Relaxed surfaces of Li3In17N18 (Cm)

Miller indices refer to the conventional cell with roughly a = 6.1 Å, b = 10.7 Å, c = 17.2 Å, beta = 90.1°. A slab's termination, or an adsorbate's site, needn't be the most stable one. Unless it was free, the lattice is the bulk crystal's, which may come from another functional.

A (010) slab (34 In, 6 Li and 36 N atoms), relaxed in r2SCAN:
76
Lattice="6.1212 0 0 0.0388 17.1432 0 0 0 23.4276" pbc="T T F"
N 2.412 0.405 7.248
N 2.23 6.276 7.229
N 0.14 9.152 7.242
N 2.265 11.982 7.247
N 0.122 14.755 7.17
N 0.135 3.289 7.302
In 2.044 15.531 7.255
In 1.981 4.246 7.494
In 0.342 7.11 7.471
In 2.058 9.937 7.475
In 0.331 12.723 7.46
In 0.603 1.286 7.626
Li 3.83 1.714 7.566
In 5.329 15.52 8.945
N 5.17 0.571 8.995
N 3.232 3.335 8.967
In 5.245 4.07 9.025
N 5.286 6.241 9.041
In 3.246 6.915 9.001
N 3.23 9.08 9.047
In 5.251 9.789 9.015
In 3.251 12.711 9.004
N 3.236 14.892 9.011
Li 3.192 17.076 9.019
N 5.259 11.949 9.052
Li 3.672 1.755 9.985
N 2.302 0.496 10.802
In 0.229 1.109 10.781
In 2.189 4.038 10.795
N 2.219 6.22 10.81
N 0.165 9.099 10.82
In 2.216 9.789 10.84
N 2.237 11.965 10.804
In 0.18 12.624 10.839
N 0.169 14.786 10.776
N 0.137 3.323 10.854
In 0.174 6.92 10.854
In 2.206 15.474 10.896
In 5.267 15.474 12.531
N 5.363 0.496 12.625
In 3.29 1.109 12.647
N 3.197 3.323 12.574
In 5.249 4.038 12.633
N 5.279 6.22 12.617
In 3.235 6.92 12.573
N 3.226 9.099 12.607
In 5.276 9.789 12.588
N 5.297 11.965 12.623
In 3.24 12.624 12.588
N 3.23 14.786 12.652
Li 0.611 1.755 13.442
N 2.11 0.571 14.433
In 2.184 4.07 14.402
N 2.225 6.241 14.387
In 0.185 6.915 14.427
N 0.169 9.08 14.381
In 2.191 9.789 14.413
N 2.199 11.949 14.376
In 0.191 12.711 14.423
N 0.175 14.892 14.416
Li 0.131 17.076 14.409
N 0.171 3.335 14.461
In 2.269 15.52 14.483
In 3.663 1.286 15.801
Li 0.77 1.714 15.862
In 5.041 4.246 15.933
In 3.403 7.11 15.957
In 5.119 9.937 15.953
In 3.391 12.723 15.968
N 3.195 3.289 16.125
N 5.472 0.405 16.18
N 5.29 6.276 16.199
N 3.2 9.152 16.186
N 5.326 11.982 16.181
In 5.105 15.531 16.173
N 3.183 14.755 16.257

A (130) slab (68 In, 12 Li and 72 N atoms), relaxed in r2SCAN with the first 74 atoms held:
152
Lattice="10.6296 0 0 0.0336 17.1432 0 0 0 25.5329" pbc="T T F"
N 3.511 2.347 10.948
In 3.409 15.999 10.938
Li 0.141 17.141 10.897
N 10.629 2.219 10.963
N 7.084 2.347 10.997
In 10.616 4.417 10.973
In 3.525 4.51 10.965
In 7.077 4.51 10.981
N 3.532 8.002 10.978
N 7.073 8.002 10.974
N 10.621 8.04 10.974
In 3.532 10.177 10.985
In 7.069 10.177 10.975
In 10.616 10.214 10.98
N 10.595 13.74 10.996
N 3.558 13.787 10.992
N 7.079 13.787 10.955
In 7.055 15.999 11.114
In 5.278 1.635 11.923
N 9 16.533 11.929
In 8.824 1.59 12.015
N 1.744 5.153 12.002
N 5.299 5.153 12.022
N 8.864 5.166 11.996
In 1.751 7.329 12.002
In 5.304 7.328 12.02
In 8.859 7.339 12.001
N 1.768 10.874 12.014
N 5.305 10.874 12.005
N 8.832 10.859 12.021
In 1.77 13.047 11.979
In 5.339 13.047 12.024
In 8.837 13.028 12.021
N 5.223 16.612 12.046
In 1.816 1.634 12.063
N 1.697 16.612 12.076
Li 0.142 15.317 12.195
Li 4.353 15.315 13.338
N 5.342 2.215 14.047
N 8.854 2.343 14.032
In 8.867 4.506 14.049
N 1.792 13.784 14.039
In 8.751 15.996 14.023
Li 5.483 17.138 13.981
N 1.796 2.343 14.082
In 5.329 4.413 14.057
In 1.79 4.506 14.065
N 1.786 7.999 14.058
N 5.333 8.036 14.058
N 8.875 7.999 14.062
In 1.782 10.173 14.059
In 5.328 10.211 14.064
In 8.874 10.173 14.069
N 5.307 13.737 14.08
N 8.9 13.784 14.076
In 1.768 15.996 14.198
In 10.62 1.631 15.008
N 3.712 16.529 15.014
In 3.536 1.586 15.099
In 7.158 1.631 15.147
N 0.011 5.149 15.106
N 7.086 5.149 15.086
N 3.577 5.163 15.08
In 0.017 7.325 15.104
In 3.571 7.335 15.085
In 7.093 7.325 15.086
N 3.544 10.855 15.105
N 7.11 10.871 15.098
N 10.648 10.871 15.089
In 0.052 13.044 15.108
In 3.549 13.025 15.105
In 7.113 13.044 15.063
N 10.565 16.609 15.13
N 7.039 16.609 15.16
Li 3.67 13.875 6.645
Li 5.271 0.263 7.623
N 1.728 2.364 7.83
N 5.196 13.631 7.809
N 1.885 13.764 7.826
N 5.256 2.204 7.942
N 8.775 2.334 7.855
N 1.752 7.956 7.897
N 8.835 8.012 7.917
N 5.298 8.109 7.902
In 8.668 15.987 7.987
In 5.28 4.241 8.122
In 1.749 4.385 8.118
In 8.809 4.359 8.122
In 1.741 9.984 8.139
In 5.311 10.151 8.126
In 8.835 10.043 8.162
N 8.884 13.959 8.224
In 1.689 15.807 8.264
In 10.578 1.668 8.712
Li 5.243 15.402 8.655
In 3.559 7.385 8.834
In 7.039 7.381 8.83
In 0.079 13.101 8.824
In 7.009 13.173 8.786
N 3.571 16.615 8.826
In 3.396 1.63 8.887
In 7.096 1.64 8.938
N 3.55 5.212 8.874
N 7.017 5.203 8.88
N 10.589 5.199 8.91
In 10.601 7.36 8.863
N 3.482 10.883 8.926
N 10.626 10.935 8.873
N 7.098 10.978 8.914
N 6.869 16.644 8.882
N 10.505 16.668 8.885
In 3.564 13.036 9.003
Li 9.589 15.157 10.205
Li 5.461 15.37 15.326
Li 9.761 15.38 16.502
Li 0.272 17.034 17.002
N 0.061 2.267 17.163
N 7.144 2.345 17.228
N 3.613 2.36 17.158
In 0.019 4.447 17.212
In 3.591 4.513 17.2
In 7.117 4.509 17.232
N 0.033 8.045 17.185
N 3.556 8.044 17.184
N 7.108 8.044 17.174
In 0.026 10.208 17.225
In 3.554 10.213 17.235
In 7.094 10.207 17.218
N 3.562 13.816 17.178
N 7.121 13.804 17.162
N 10.625 13.833 17.241
In 3.488 15.993 17.26
In 7.211 15.985 17.35
In 5.355 1.453 17.943
In 1.791 7.131 17.937
In 5.336 7.173 17.942
In 8.885 7.167 17.934
In 8.884 12.835 17.92
In 1.772 12.908 17.897
In 5.338 12.914 17.922
In 8.903 1.437 17.988
N 9.146 16.536 18.041
In 1.885 1.572 18.092
N 1.798 5.096 18.153
N 5.345 5.146 18.18
N 8.897 5.137 18.165
N 8.869 10.812 18.176
N 1.789 10.881 18.162
N 5.33 10.885 18.152
N 5.352 16.563 18.16
N 1.741 16.677 18.208
Li 0.144 15.661 18.784

A (100) slab (68 In, 12 Li and 72 N atoms), relaxed in r2SCAN with the first 56 atoms held:
152
Lattice="10.7115 0 0 0 17.1432 0 0 0 26.5823" pbc="T T F"
N 5.356 0.607 11.63
In 1.76 4.092 11.773
In 5.356 4.111 11.811
In 8.952 4.092 11.773
N 1.791 6.266 11.789
N 5.356 6.281 11.812
N 8.921 6.266 11.789
In 1.775 9.811 11.791
In 5.356 9.801 11.772
In 8.937 9.811 11.791
N 1.773 11.987 11.794
N 5.356 11.973 11.761
N 8.938 11.987 11.794
In 1.866 15.505 11.756
In 5.356 15.55 11.8
In 8.846 15.505 11.756
N 1.803 0.528 11.891
N 8.909 0.528 11.891
Li 0 0.002 12.642
N 0 3.403 12.838
N 3.549 3.356 12.793
N 7.163 3.356 12.793
In 0 6.929 12.805
In 3.565 6.967 12.806
In 7.147 6.967 12.806
N 0 9.103 12.795
N 3.568 9.141 12.798
N 7.143 9.141 12.798
In 3.58 12.634 12.792
In 7.132 12.634 12.792
In 0 12.727 12.792
N 3.599 14.797 12.791
N 7.112 14.797 12.791
N 0 14.924 12.772
In 3.672 1.144 12.898
In 7.039 1.144 12.898
Li 1.123 1.826 13.291
Li 9.588 1.826 13.291
N 0 0.613 14.69
In 3.596 4.099 14.833
In 7.115 4.099 14.833
N 3.565 6.273 14.849
N 7.146 6.273 14.849
In 0 9.808 14.833
N 0 11.98 14.822
In 3.49 15.512 14.817
In 7.222 15.512 14.817
In 0 4.118 14.871
N 0 6.288 14.872
In 3.581 9.818 14.852
In 7.131 9.818 14.852
N 3.582 11.994 14.854
N 7.129 11.994 14.854
In 0 15.557 14.86
N 3.553 0.535 14.951
N 7.159 0.535 14.951
Li 9.014 0.67 7.404
Li 5.347 1.232 8.027
N 7.329 0.672 8.514
N 10.617 0.507 8.622
N 3.565 0.686 8.686
N 0.003 6.287 8.729
N 0.001 12.026 8.75
N 3.581 11.998 8.723
N 7.136 11.989 8.717
N 3.576 6.202 8.764
N 7.139 6.228 8.758
In 3.607 4.173 8.986
In 7.1 4.204 8.999
In 0.017 4.264 8.951
In 0.003 9.984 8.958
In 3.576 9.97 8.96
In 7.137 9.961 8.957
In 0.005 15.593 8.983
In 3.617 15.813 8.95
In 7.103 15.805 8.956
In 5.362 12.669 9.637
In 1.695 1.15 9.679
N 5.367 3.175 9.704
N 1.771 3.321 9.693
N 8.943 3.352 9.687
In 1.798 6.914 9.662
In 5.353 6.9 9.667
In 8.923 6.917 9.664
N 1.788 9.086 9.688
N 5.355 9.064 9.682
N 8.93 9.088 9.69
In 1.808 12.645 9.659
In 8.904 12.638 9.661
N 1.839 14.825 9.665
N 5.368 14.847 9.683
N 8.874 14.818 9.673
In 9.037 1.214 9.9
Li 6.388 1.451 10.143
Li 4.265 1.544 10.273
N 1.804 3.323 15.792
N 8.908 3.323 15.792
N 5.356 3.462 15.85
In 5.356 6.934 15.837
In 1.793 7.02 15.821
In 8.919 7.021 15.821
N 5.356 9.111 15.836
N 1.787 9.182 15.836
N 8.924 9.182 15.836
In 1.773 12.622 15.832
In 8.939 12.622 15.832
In 5.356 12.766 15.804
N 1.754 14.794 15.837
N 8.957 14.795 15.837
N 5.356 14.944 15.823
Li 5.356 17.093 15.81
In 1.675 1.139 15.952
In 9.038 1.14 15.954
Li 4.23 1.939 16.223
Li 6.483 1.941 16.229
N 5.357 0.497 17.831
N 1.949 6.242 17.817
N 8.762 6.243 17.817
In 1.862 4.089 17.894
In 8.848 4.091 17.893
In 5.356 9.817 17.947
N 1.724 11.888 17.94
N 8.988 11.888 17.94
N 5.356 11.977 17.868
In 1.849 15.5 17.921
In 8.865 15.501 17.922
In 5.355 4.091 17.992
N 5.356 6.257 17.959
In 1.701 9.675 18.026
In 9.011 9.675 18.027
In 5.356 15.468 18.047
N 1.611 0.538 18.075
N 9.106 0.541 18.079
In 3.532 1.212 18.72
In 7.183 1.211 18.723
Li 10.707 2.095 18.67
N 3.584 3.253 18.721
N 7.126 3.25 18.715
In 0 6.541 18.717
In 3.594 7.188 18.675
In 7.117 7.189 18.675
In 3.54 12.733 18.656
In 7.172 12.734 18.656
In 0 12.887 18.674
N 0 8.696 18.781
N -0.001 4.145 18.877
N 3.572 9.226 18.907
N 7.14 9.226 18.907
N 3.56 14.773 18.895
N 7.153 14.774 18.895
N 0.001 14.925 18.87
Li 0.002 16.891 19.145
